Relaxed surfaces of LaCuPd2S4 (P42/mmc)

Miller indices refer to the conventional cell with roughly a = 6.7 Å, c = 6.7 Å. A slab's termination, or an adsorbate's site, needn't be the most stable one. Unless it was free, the lattice is the bulk crystal's, which may come from another functional.

A (100) slab (8 Cu, 8 La, 16 Pd and 32 S atoms), relaxed in RPBE:
64
Lattice="6.888 0 0 0 13.5344 0 0 0 29.416" pbc="T T F"
La 3.444 0 8.273
Cu 0 5.482 8.597
Cu 0 8.052 8.597
S 1.71 1.709 9.503
S 5.178 1.709 9.503
S 1.71 11.826 9.503
S 5.178 11.826 9.503
Pd 3.444 3.342 9.63
S 1.868 5.097 9.599
S 5.02 5.097 9.599
S 1.868 8.438 9.599
S 5.02 8.438 9.599
Pd 3.444 10.193 9.63
Pd 1.826 0 11.219
Pd 5.062 0 11.219
La 0 3.446 11.226
La 0 10.089 11.226
Pd 1.901 6.767 11.308
Pd 4.987 6.767 11.308
S 1.715 1.68 12.946
S 5.173 1.68 12.946
Pd 3.444 3.366 12.947
Pd 3.444 10.169 12.947
S 1.715 11.855 12.946
S 5.173 11.855 12.946
S 1.732 5.076 13.015
S 5.156 5.076 13.015
S 1.732 8.459 13.015
S 5.156 8.459 13.015
La 3.444 0 14.669
Cu 0 1.604 14.683
Cu 0 5.163 14.733
La 3.444 6.767 14.747
Cu 0 8.371 14.733
Cu 0 11.931 14.683
S 1.732 1.692 16.401
S 5.156 1.692 16.401
S 1.732 11.843 16.401
S 5.156 11.843 16.401
Pd 3.444 3.402 16.469
S 1.715 5.087 16.471
S 5.173 5.087 16.471
S 1.715 8.447 16.471
S 5.173 8.447 16.471
Pd 3.444 10.133 16.469
Pd 1.901 0 18.108
Pd 4.987 0 18.108
La 0 3.322 18.19
Pd 1.826 6.767 18.197
Pd 5.062 6.767 18.197
La 0 10.213 18.19
S 1.868 1.671 19.817
S 5.02 1.671 19.817
Pd 3.444 3.425 19.786
Pd 3.444 10.109 19.786
S 1.868 11.864 19.817
S 5.02 11.864 19.817
S 1.71 5.058 19.913
S 5.178 5.058 19.913
S 1.71 8.476 19.913
S 5.178 8.476 19.913
Cu 0 1.285 20.819
Cu 0 12.25 20.819
La 3.444 6.767 21.143

A (100) slab with O added as an adsorbate (8 Cu, 8 La, 1 O, 16 Pd and 32 S atoms), relaxed in RPBE with the first 51 atoms held:
65
Lattice="6.888 0 0 0 13.5344 0 0 0 29.416" pbc="T T F"
La 3.444 0 7.023
Cu 0 5.482 7.347
Cu 0 8.052 7.347
S 1.71 1.709 8.253
S 5.178 1.709 8.253
S 1.868 5.097 8.349
S 5.02 5.097 8.349
S 1.868 8.438 8.349
S 5.02 8.438 8.349
S 1.71 11.826 8.253
S 5.178 11.826 8.253
Pd 3.444 3.342 8.38
Pd 3.444 10.193 8.38
Pd 1.826 0 9.969
Pd 5.062 0 9.969
La 0 3.446 9.976
La 0 10.089 9.976
Pd 1.901 6.767 10.058
Pd 4.987 6.767 10.058
S 1.715 1.68 11.696
S 5.173 1.68 11.696
Pd 3.444 3.366 11.697
Pd 3.444 10.169 11.697
S 1.715 11.855 11.696
S 5.173 11.855 11.696
S 1.732 5.076 11.765
S 5.156 5.076 11.765
S 1.732 8.459 11.765
S 5.156 8.459 11.765
La 3.444 0 13.419
Cu 0 1.604 13.433
Cu 0 11.931 13.433
Cu 0 5.163 13.483
La 3.444 6.767 13.497
Cu 0 8.371 13.483
S 1.732 1.692 15.151
S 5.156 1.692 15.151
Pd 3.444 3.402 15.219
S 1.715 5.087 15.221
S 5.173 5.087 15.221
S 1.715 8.447 15.221
S 5.173 8.447 15.221
Pd 3.444 10.133 15.219
S 1.732 11.843 15.151
S 5.156 11.843 15.151
Pd 1.901 0 16.858
Pd 4.987 0 16.858
La 0 3.322 16.94
Pd 1.826 6.767 16.947
Pd 5.062 6.767 16.947
La 0 10.213 16.94
Pd 3.419 3.419 18.503
Pd 3.361 10.11 18.538
S 1.858 1.659 18.572
S 5.003 1.665 18.566
S 1.686 5.036 18.634
S 5.131 5.05 18.632
S 5.096 8.507 18.576
S 4.983 11.845 18.552
S 1.82 11.892 18.587
S 1.643 8.458 18.672
Cu 6.871 1.291 19.565
Cu 6.829 12.252 19.585
La 3.409 6.759 19.977
O 5.341 8.035 20.119

A (100) slab with O added as an adsorbate (8 Cu, 8 La, 1 O, 16 Pd and 32 S atoms), relaxed in RPBE with the first 51 atoms held:
65
Lattice="6.888 0 0 0 13.5344 0 0 0 29.416" pbc="T T F"
La 3.444 0 7.023
Cu 0 5.482 7.347
Cu 0 8.052 7.347
S 1.71 1.709 8.253
S 5.178 1.709 8.253
S 1.868 5.097 8.349
S 5.02 5.097 8.349
S 1.868 8.438 8.349
S 5.02 8.438 8.349
S 1.71 11.826 8.253
S 5.178 11.826 8.253
Pd 3.444 3.342 8.38
Pd 3.444 10.193 8.38
Pd 1.826 0 9.969
Pd 5.062 0 9.969
La 0 3.446 9.976
La 0 10.089 9.976
Pd 1.901 6.767 10.058
Pd 4.987 6.767 10.058
S 1.715 1.68 11.696
S 5.173 1.68 11.696
Pd 3.444 3.366 11.697
Pd 3.444 10.169 11.697
S 1.715 11.855 11.696
S 5.173 11.855 11.696
S 1.732 5.076 11.765
S 5.156 5.076 11.765
S 1.732 8.459 11.765
S 5.156 8.459 11.765
La 3.444 0 13.419
Cu 0 1.604 13.433
Cu 0 11.931 13.433
Cu 0 5.163 13.483
La 3.444 6.767 13.497
Cu 0 8.371 13.483
S 1.732 1.692 15.151
S 5.156 1.692 15.151
Pd 3.444 3.402 15.219
S 1.715 5.087 15.221
S 5.173 5.087 15.221
S 1.715 8.447 15.221
S 5.173 8.447 15.221
Pd 3.444 10.133 15.219
S 1.732 11.843 15.151
S 5.156 11.843 15.151
Pd 1.901 0 16.858
Pd 4.987 0 16.858
La 0 3.322 16.94
Pd 1.826 6.767 16.947
Pd 5.062 6.767 16.947
La 0 10.213 16.94
Pd 3.446 3.438 18.443
Pd 3.447 10.097 18.443
S 1.821 1.701 18.55
S 1.821 11.833 18.55
S 5.071 1.701 18.55
S 1.718 5.066 18.648
S 5.173 5.066 18.649
S 1.718 8.469 18.648
S 5.174 8.468 18.649
S 5.073 11.834 18.552
Cu 0.002 1.288 19.831
Cu 0.004 12.256 19.831
La 3.445 6.767 19.913
O 0.003 0.005 21.114

A (100) slab with O added as an adsorbate (8 Cu, 8 La, 1 O, 16 Pd and 32 S atoms), relaxed in RPBE with the first 51 atoms held:
65
Lattice="6.888 0 0 0 13.5344 0 0 0 29.416" pbc="T T F"
La 3.444 0 7.023
Cu 0 5.482 7.347
Cu 0 8.052 7.347
S 1.71 1.709 8.253
S 5.178 1.709 8.253
S 1.868 5.097 8.349
S 5.02 5.097 8.349
S 1.868 8.438 8.349
S 5.02 8.438 8.349
S 1.71 11.826 8.253
S 5.178 11.826 8.253
Pd 3.444 3.342 8.38
Pd 3.444 10.193 8.38
Pd 1.826 0 9.969
Pd 5.062 0 9.969
La 0 3.446 9.976
La 0 10.089 9.976
Pd 1.901 6.767 10.058
Pd 4.987 6.767 10.058
S 1.715 1.68 11.696
S 5.173 1.68 11.696
Pd 3.444 3.366 11.697
Pd 3.444 10.169 11.697
S 1.715 11.855 11.696
S 5.173 11.855 11.696
S 1.732 5.076 11.765
S 5.156 5.076 11.765
S 1.732 8.459 11.765
S 5.156 8.459 11.765
La 3.444 0 13.419
Cu 0 1.604 13.433
Cu 0 11.931 13.433
Cu 0 5.163 13.483
La 3.444 6.767 13.497
Cu 0 8.371 13.483
S 1.732 1.692 15.151
S 5.156 1.692 15.151
Pd 3.444 3.402 15.219
S 1.715 5.087 15.221
S 5.173 5.087 15.221
S 1.715 8.447 15.221
S 5.173 8.447 15.221
Pd 3.444 10.133 15.219
S 1.732 11.843 15.151
S 5.156 11.843 15.151
Pd 1.901 0 16.858
Pd 4.987 0 16.858
La 0 3.322 16.94
Pd 1.826 6.767 16.947
Pd 5.062 6.767 16.947
La 0 10.213 16.94
Pd 3.444 3.473 18.416
Pd 3.444 10.062 18.416
S 1.928 1.623 18.598
S 4.96 1.623 18.597
S 1.738 5.067 18.605
S 5.15 5.066 18.605
S 1.738 8.467 18.605
S 5.15 8.468 18.605
S 1.928 11.911 18.598
S 4.96 11.911 18.597
Cu 0 1.329 19.5
Cu 0 12.206 19.5
La 3.448 6.767 20.551
O 3.471 6.767 22.433

A (100) slab with CO added as an adsorbate (1 C, 8 Cu, 8 La, 1 O, 16 Pd and 32 S atoms), relaxed in RPBE with the first 51 atoms held:
66
Lattice="6.888 0 0 0 13.5344 0 0 0 29.416" pbc="T T F"
La 3.444 0 7.023
Cu 0 5.482 7.347
Cu 0 8.052 7.347
S 1.71 1.709 8.253
S 5.178 1.709 8.253
S 1.868 5.097 8.349
S 5.02 5.097 8.349
S 1.868 8.438 8.349
S 5.02 8.438 8.349
S 1.71 11.826 8.253
S 5.178 11.826 8.253
Pd 3.444 3.342 8.38
Pd 3.444 10.193 8.38
Pd 1.826 0 9.969
Pd 5.062 0 9.969
La 0 3.446 9.976
La 0 10.089 9.976
Pd 1.901 6.767 10.058
Pd 4.987 6.767 10.058
S 1.715 1.68 11.696
S 5.173 1.68 11.696
Pd 3.444 3.366 11.697
Pd 3.444 10.169 11.697
S 1.715 11.855 11.696
S 5.173 11.855 11.696
S 1.732 5.076 11.765
S 5.156 5.076 11.765
S 1.732 8.459 11.765
S 5.156 8.459 11.765
La 3.444 0 13.419
Cu 0 1.604 13.433
Cu 0 11.931 13.433
Cu 0 5.163 13.483
La 3.444 6.767 13.497
Cu 0 8.371 13.483
S 1.732 1.692 15.151
S 5.156 1.692 15.151
Pd 3.444 3.402 15.219
S 1.715 5.087 15.221
S 5.173 5.087 15.221
S 1.715 8.447 15.221
S 5.173 8.447 15.221
Pd 3.444 10.133 15.219
S 1.732 11.843 15.151
S 5.156 11.843 15.151
Pd 1.901 0 16.858
Pd 4.987 0 16.858
La 0 3.322 16.94
Pd 1.826 6.767 16.947
Pd 5.062 6.767 16.947
La 0 10.213 16.94
Pd 3.445 3.442 18.502
Pd 3.445 10.092 18.502
S 1.834 1.712 18.552
S 5.055 1.71 18.553
S 1.834 11.823 18.552
S 5.055 11.824 18.553
S 1.715 5.064 18.663
S 5.174 5.065 18.664
S 1.715 8.47 18.663
S 5.174 8.47 18.664
Cu 0.001 1.275 19.745
Cu 0.001 12.259 19.744
La 3.444 6.767 19.909
C 0.017 0 21.198
O 0.033 13.533 22.372

A (100) slab with CO added as an adsorbate (1 C, 8 Cu, 8 La, 1 O, 16 Pd and 32 S atoms), relaxed in RPBE with the first 51 atoms held:
66
Lattice="6.888 0 0 0 13.5344 0 0 0 29.416" pbc="T T F"
La 3.444 0 7.023
Cu 0 5.482 7.347
Cu 0 8.052 7.347
S 1.71 1.709 8.253
S 5.178 1.709 8.253
S 1.868 5.097 8.349
S 5.02 5.097 8.349
S 1.868 8.438 8.349
S 5.02 8.438 8.349
S 1.71 11.826 8.253
S 5.178 11.826 8.253
Pd 3.444 3.342 8.38
Pd 3.444 10.193 8.38
Pd 1.826 0 9.969
Pd 5.062 0 9.969
La 0 3.446 9.976
La 0 10.089 9.976
Pd 1.901 6.767 10.058
Pd 4.987 6.767 10.058
S 1.715 1.68 11.696
S 5.173 1.68 11.696
Pd 3.444 3.366 11.697
Pd 3.444 10.169 11.697
S 1.715 11.855 11.696
S 5.173 11.855 11.696
S 1.732 5.076 11.765
S 5.156 5.076 11.765
S 1.732 8.459 11.765
S 5.156 8.459 11.765
La 3.444 0 13.419
Cu 0 1.604 13.433
Cu 0 11.931 13.433
Cu 0 5.163 13.483
La 3.444 6.767 13.497
Cu 0 8.371 13.483
S 1.732 1.692 15.151
S 5.156 1.692 15.151
Pd 3.444 3.402 15.219
S 1.715 5.087 15.221
S 5.173 5.087 15.221
S 1.715 8.447 15.221
S 5.173 8.447 15.221
Pd 3.444 10.133 15.219
S 1.732 11.843 15.151
S 5.156 11.843 15.151
Pd 1.901 0 16.858
Pd 4.987 0 16.858
La 0 3.322 16.94
Pd 1.826 6.767 16.947
Pd 5.062 6.767 16.947
La 0 10.213 16.94
Pd 3.444 3.379 18.535
Pd 3.443 10.113 18.54
S 1.787 1.666 18.577
S 5.101 1.666 18.576
S 1.862 11.867 18.563
S 5.025 11.866 18.562
S 1.728 5.035 18.659
S 5.16 5.035 18.659
S 1.71 8.475 18.665
S 5.177 8.474 18.665
Cu -0.001 12.33 19.542
La 3.444 6.765 19.892
Cu 0 1.543 19.981
C 6.883 1.653 21.802
O 6.874 1.591 22.955
